Relaxed structures: P-6m2 NbN(10-10) on R-3 In6WO12(11-20)

6 cells of NbN(10-10) on 1 of In6WO12(11-20), with [1-21-6] along [1-10-1]; the film is strained by +1.2% and −4.6% in the plane and +0.7% along its normal. The learned potential PET-MAD placed the film on the substrate, for up to three pairs of terminations. DFT then relaxed up to 6 Å on each side of the interface, with the rest of the substrate held and the rest of the film rigid, and the same atoms of each slab alone.

The slab of R-3 In6WO12(11-20) alone (24 In, 48 O and 4 W atoms), relaxed in r2SCAN+rVV10:
76
Lattice="6.2417 0 0 -1.9654 7.8605 0 0 0 32" pbc="T T F"
O 1.068 6.941 6.934
In 3.829 1.021 7.216
O 4.795 2.816 7.356
O 1.911 1.536 7.685
O 4.51 5.465 7.775
In -0.828 7.38 7.781
In 2.416 5.689 8.089
O 3.371 7.827 8.081
O 0.695 4.392 8.201
W -0.941 3.903 8.754
O 3.308 3.826 9.381
In 1.919 2.172 9.703
O -0.354 2.429 9.811
O 1.117 0.064 9.852
O 2.121 6.324 10.044
In 5.322 0.311 10.31
O -0.801 4.948 10.456
O 3.442 0.974 10.828
In 0.295 6.832 11.139
In 3.08 4.923 11.338
O 1.833 3.044 11.623
O 3.911 6.852 12.027
In -0.04 3.641 12.279
O 1.151 5.54 12.493
O 5.603 1.555 12.687
In 3.324 1.811 12.763
O 4.17 3.898 12.776
O 1.794 0.231 12.966
W 0 0 13.626
O 2.483 7.63 14.286
O 0.107 3.962 14.477
In 0.952 6.05 14.49
O -1.326 6.306 14.565
O 3.125 2.32 14.76
In 4.316 4.219 14.974
O 0.365 1.008 15.225
O 2.445 4.836 15.61
In 1.274 2.926 15.837
In 3.985 1.004 16.163
O 0.849 6.955 16.391
O 4.894 2.922 16.776
In -1.023 7.571 17.027
O 2.134 1.61 17.241
O 4.62 5.485 17.436
In 2.341 5.741 17.511
O 3.187 7.828 17.524
O 0.811 4.161 17.715
W -0.983 3.93 18.375
O 3.465 3.699 19.035
O 1.09 0.032 19.225
In 1.935 2.119 19.238
O -0.344 2.376 19.314
O 2.143 6.25 19.508
In 5.299 0.289 19.722
O -0.593 4.936 19.947
O 3.426 0.887 20.373
In 0.216 6.866 20.657
In 2.994 4.957 20.863
O 1.822 2.952 21.173
O 4.104 6.83 21.537
In -0.061 3.607 21.681
O 1.169 5.46 21.951
O 4.152 3.863 22.138
O 5.614 1.486 22.172
In 3.346 1.753 22.29
O 1.951 0.101 22.614
W 6.21 0.019 23.237
O 2.612 7.371 23.792
O -0.078 3.944 23.912
In 0.885 6.088 23.906
In 4.125 4.403 24.21
O -1.207 6.315 24.221
O 3.342 2.39 24.297
O 0.455 1.113 24.639
In 1.431 2.901 24.787
O 2.234 4.844 25.06

The strained slab of P-6m2 NbN(10-10) alone (30 N and 30 Nb atoms), relaxed in r2SCAN+rVV10:
60
Lattice="6.2417 0 0 -1.9654 7.8605 0 0 0 24" pbc="T T F"
N 0.948 0.744 6.525
N 4.782 2.054 6.524
N 2.373 3.364 6.525
N -0.035 4.674 6.524
N 3.799 5.985 6.525
N 1.391 7.295 6.524
Nb 5.273 0.09 7.141
Nb 2.865 1.4 7.141
Nb 0.457 2.71 7.141
Nb 4.291 4.02 7.141
Nb 1.882 5.33 7.141
Nb -0.526 6.64 7.141
N 4.07 0.745 8.902
N 1.662 2.055 8.902
N -0.747 3.365 8.902
N 3.087 4.676 8.902
N 0.679 5.986 8.902
N -1.729 7.296 8.902
Nb 2.153 0.09 9.761
Nb -0.255 1.4 9.761
Nb 3.578 2.71 9.761
Nb 1.17 4.02 9.761
Nb -1.238 5.33 9.761
Nb 2.596 6.64 9.761
N 0.951 0.748 11.492
N 4.785 2.058 11.492
N 2.377 3.368 11.492
N -0.032 4.678 11.492
N 3.802 5.989 11.492
N 1.394 7.299 11.492
Nb 5.274 0.092 12.348
Nb 2.866 1.402 12.348
Nb 0.458 2.712 12.348
Nb 4.291 4.022 12.348
Nb 1.883 5.332 12.348
Nb -0.525 6.642 12.348
N 4.074 0.755 14.07
N 1.666 2.065 14.07
N -0.742 3.375 14.07
N 3.091 4.685 14.07
N 0.683 5.995 14.07
N -1.725 7.306 14.07
Nb 2.157 0.1 14.928
Nb -0.251 1.41 14.928
Nb 3.583 2.72 14.928
Nb 1.175 4.03 14.928
Nb -1.234 5.34 14.928
Nb 2.6 6.65 14.928
N 0.955 0.757 16.633
N 4.789 2.067 16.633
N 2.381 3.378 16.633
N -0.028 4.688 16.633
N 3.806 5.998 16.633
N 1.398 7.308 16.633
Nb 5.279 0.101 17.483
Nb 2.871 1.411 17.483
Nb 0.463 2.721 17.483
Nb 4.296 4.032 17.483
Nb 1.888 5.342 17.483
Nb -0.52 6.652 17.483
